Relaxed structures: MoSeS on PtSeTe

In the stack, the two sheets are strained by up to about 3% to share a cell.

The stack (Mo4Pt3S4Se7Te3), relaxed in r2SCAN+rVV10:
21
Lattice="6.5595 0 0 3.2798 5.6807 0 0 0 23.4902" pbc="T T F"
Se 5.468 1.893 6.977
Se 8.744 3.789 6.977
Se 5.465 5.679 6.978
Pt -0.001 0 8.309
Pt 3.28 1.894 8.301
Pt 6.559 3.787 8.308
Te 1.102 1.893 9.747
Te 4.367 0.006 9.752
Te 4.369 3.782 9.754
S 3.588 2.061 13.281
S 6.862 2.066 13.296
S 5.233 4.907 13.286
S 8.513 4.9 13.289
Mo 0.311 0.17 14.798
Mo 3.592 0.17 14.798
Mo 1.95 3.009 14.798
Mo 5.227 3.012 14.799
Se 3.591 2.064 16.477
Se 6.87 2.064 16.478
Se 5.231 4.905 16.477
Se 8.511 4.904 16.478
